Relaxed structures: P63/mmc Zr2InN(0001) on P63/mmc Cr2AlC(0001)

3 cells of Zr2InN(0001) on 4 of Cr2AlC(0001), with [01-10] along [11-20]; the film is strained by −0.7% and −0.7% in the plane and +0.5% along its normal. The learned potential PET-MAD placed the film on the substrate, for up to three pairs of terminations. DFT then relaxed up to 6 Å on each side of the interface, with the rest of the substrate held and the rest of the film rigid, and the same atoms of each slab alone.

The interface (8 Al, 8 C, 16 Cr, 6 In, 6 N and 12 Zr atoms), relaxed in r2SCAN+rVV10:
56
Lattice="5.6485 0 0 -2.8242 4.8917 0 0 0 40.32" pbc="T T F"
Al -0.005 1.637 7.346
Al 2.819 1.637 7.346
Al -1.417 4.082 7.346
Al 1.407 4.082 7.346
Cr 1.412 0.818 9.522
Cr 4.236 0.818 9.522
Cr 0 3.264 9.522
Cr 2.824 3.264 9.522
C 0 0.004 10.58
C 2.824 0.004 10.58
C -1.412 2.45 10.58
C 1.412 2.45 10.58
Cr 0.001 1.633 11.661
Cr 2.825 1.633 11.661
Cr -1.411 4.079 11.661
Cr 1.413 4.079 11.661
Al 1.411 0.812 13.744
Al 4.237 0.814 13.742
Al -0.005 3.26 13.742
Al 2.823 3.255 13.741
Cr -0.012 1.627 15.832
Cr 2.824 1.624 15.832
Cr -1.422 4.061 15.835
Cr 1.406 4.069 15.832
C 5.619 0.029 16.902
C 1.451 2.436 16.897
C 4.23 2.437 16.94
C -0.031 4.843 16.901
Cr 1.402 0.805 17.954
Cr 4.134 0.796 17.962
Cr 0.051 3.172 17.961
Cr 2.853 3.335 17.963
Zr 5.189 0.769 20.392
Zr 2.307 2.358 20.391
Zr -0.535 4.062 20.39
N 1.378 0.764 21.74
N 4.204 2.392 21.67
N 1.374 4.024 21.655
Zr 3.275 0.758 22.926
Zr 0.429 2.406 22.925
Zr 3.248 4.007 22.927
In 5.141 0.764 25.405
In 2.317 2.394 25.405
In -0.507 4.025 25.405
Zr 3.258 0.764 27.881
Zr 0.434 2.395 27.881
Zr 3.258 4.025 27.881
N 1.376 0.764 29.16
N 4.2 2.394 29.16
N 1.376 4.025 29.16
Zr 5.14 0.764 30.394
Zr 2.315 2.394 30.394
Zr -0.509 4.025 30.394
In 3.265 0.748 32.9
In 0.441 2.379 32.9
In 3.265 4.01 32.9

The strained slab of P63/mmc Zr2InN(0001) alone (6 In, 6 N and 12 Zr atoms), relaxed in r2SCAN+rVV10:
24
Lattice="5.6485 0 0 -2.8242 4.8917 0 0 0 25.6" pbc="T T F"
Zr 5.104 0.727 6.576
Zr 2.28 2.358 6.576
Zr -0.544 3.989 6.576
N 1.337 0.726 7.829
N 4.161 2.356 7.829
N 1.337 3.987 7.829
Zr 3.22 0.727 9.059
Zr 0.396 2.358 9.059
Zr 3.22 3.988 9.059
In 5.104 0.73 11.542
In 2.28 2.361 11.542
In -0.544 3.991 11.542
Zr 3.221 0.731 14.018
Zr 0.397 2.361 14.018
Zr 3.221 3.992 14.018
N 1.339 0.73 15.297
N 4.163 2.361 15.297
N 1.339 3.991 15.297
Zr 5.103 0.73 16.531
Zr 2.279 2.361 16.531
Zr -0.546 3.991 16.531
In 3.229 0.715 19.037
In 0.404 2.345 19.037
In 3.229 3.976 19.037

The interface (8 Al, 8 C, 16 Cr, 6 In, 6 N and 12 Zr atoms), relaxed in r2SCAN+rVV10:
56
Lattice="5.6485 0 0 -2.8242 4.8917 0 0 0 40.32" pbc="T T F"
Cr 0.002 1.631 7.398
Cr 2.827 1.631 7.398
Cr -1.41 4.077 7.398
Cr 1.414 4.077 7.398
C 0.002 0.001 8.409
C 2.826 0.001 8.409
C -1.411 2.447 8.409
C 1.414 2.447 8.409
Cr 1.416 0.817 9.503
Cr 4.24 0.817 9.503
Cr 0.004 3.262 9.503
Cr 2.828 3.262 9.503
Al 0 1.631 11.602
Al 2.824 1.631 11.602
Al -1.412 4.076 11.602
Al 1.412 4.076 11.602
Cr 1.418 0.806 13.683
Cr 4.232 0.81 13.683
Cr 0.004 3.263 13.683
Cr 2.827 3.257 13.682
C 1.411 2.448 14.746
C 4.234 2.436 14.746
C -2.815 4.887 14.746
C 0.002 4.887 14.76
Cr 0.002 1.626 15.79
Cr 2.817 1.632 15.816
Cr -1.411 4.06 15.818
Cr 1.426 4.076 15.815
Al 1.317 0.698 17.88
Al 4.187 0.945 17.875
Al 0.148 3.227 17.875
Al 2.827 3.259 17.973
Zr 1.954 1.666 20.445
Zr -0.992 3.302 20.445
Zr 1.893 4.829 20.446
N 0.949 0.027 21.726
N 3.797 1.628 21.723
N 0.934 3.252 21.716
Zr 2.837 0.006 22.974
Zr 0.012 1.64 22.957
Zr 2.835 3.269 22.987
In 4.72 0.007 25.455
In 1.895 1.638 25.455
In -0.929 3.269 25.455
Zr 2.836 0.008 27.932
Zr 0.012 1.638 27.932
Zr 2.836 3.269 27.932
N 0.954 0.007 29.211
N 3.779 1.638 29.211
N 0.954 3.268 29.211
Zr 4.718 0.007 30.445
Zr 1.893 1.638 30.445
Zr -0.931 3.268 30.445
In 0.019 1.623 32.951
In 2.844 3.253 32.951
In 0.019 4.884 32.951

The interface (8 Al, 8 C, 16 Cr, 6 In, 6 N and 12 Zr atoms), relaxed in r2SCAN+rVV10:
56
Lattice="5.6485 0 0 -2.8242 4.8917 0 0 0 40.32" pbc="T T F"
Al -0.005 1.637 7.444
Al 2.819 1.637 7.444
Al -1.417 4.082 7.444
Al 1.407 4.082 7.444
Cr 1.412 0.818 9.619
Cr 4.236 0.818 9.619
Cr 0 3.264 9.619
Cr 2.824 3.264 9.619
C 0 0.004 10.677
C 2.824 0.004 10.677
C -1.412 2.45 10.677
C 1.412 2.45 10.677
Cr 0.001 1.633 11.758
Cr 2.825 1.633 11.758
Cr -1.411 4.079 11.758
Cr 1.413 4.079 11.758
Al 1.415 0.818 13.836
Al 4.237 0.819 13.838
Al 0.002 3.264 13.837
Al 2.825 3.263 13.835
Cr -0.002 1.643 15.921
Cr 2.82 1.637 15.925
Cr -1.407 4.078 15.921
Cr 1.405 4.075 15.922
C 0 0.003 16.994
C 2.808 0 17.003
C -1.402 2.438 17.002
C 1.415 2.466 17.007
Cr 1.395 0.833 18.009
Cr 4.231 0.797 18.008
Cr 2.848 3.272 18.016
Cr -0.003 3.266 18.084
In -0.931 1.745 20.4
In 1.721 3.267 20.397
In -0.932 4.786 20.399
Zr 5.598 0.006 22.88
Zr 2.774 1.636 22.882
Zr -0.047 3.267 22.936
N 3.719 0.01 24.165
N 0.895 1.626 24.164
N 3.706 3.264 24.162
Zr 4.653 1.628 25.425
Zr 1.829 3.258 25.425
Zr -0.995 4.889 25.425
In 2.768 1.626 27.902
In -0.057 3.256 27.902
In 2.768 4.887 27.902
Zr 4.654 1.625 30.376
Zr 1.83 3.256 30.376
Zr -0.995 4.886 30.376
N 0.889 1.624 31.579
N 3.713 3.255 31.579
N 0.889 4.885 31.579
Zr 2.771 1.624 32.882
Zr -0.053 3.255 32.882
Zr 2.771 4.885 32.882

The strained slab of P63/mmc Zr2InN(0001) alone (6 In, 6 N and 12 Zr atoms), relaxed in r2SCAN+rVV10:
24
Lattice="5.6485 0 0 -2.8242 4.8917 0 0 0 25.6" pbc="T T F"
In 1.831 0.02 6.541
In 4.655 1.651 6.541
In 1.831 3.281 6.541
Zr 5.592 0.018 9.043
Zr 2.768 1.648 9.043
Zr -0.056 3.279 9.043
N 3.709 0.016 10.328
N 0.885 1.647 10.328
N 3.709 3.277 10.328
Zr 1.823 0.011 11.58
Zr 4.647 1.641 11.58
Zr 1.823 3.272 11.58
In 5.586 0.009 14.057
In 2.762 1.639 14.057
In -0.063 3.27 14.057
Zr 1.824 0.008 16.531
Zr 4.648 1.638 16.531
Zr 1.824 3.269 16.531
N 3.707 0.007 17.734
N 0.883 1.638 17.734
N 3.707 3.268 17.734
Zr 5.59 0.007 19.037
Zr 2.765 1.638 19.037
Zr -0.059 3.268 19.037
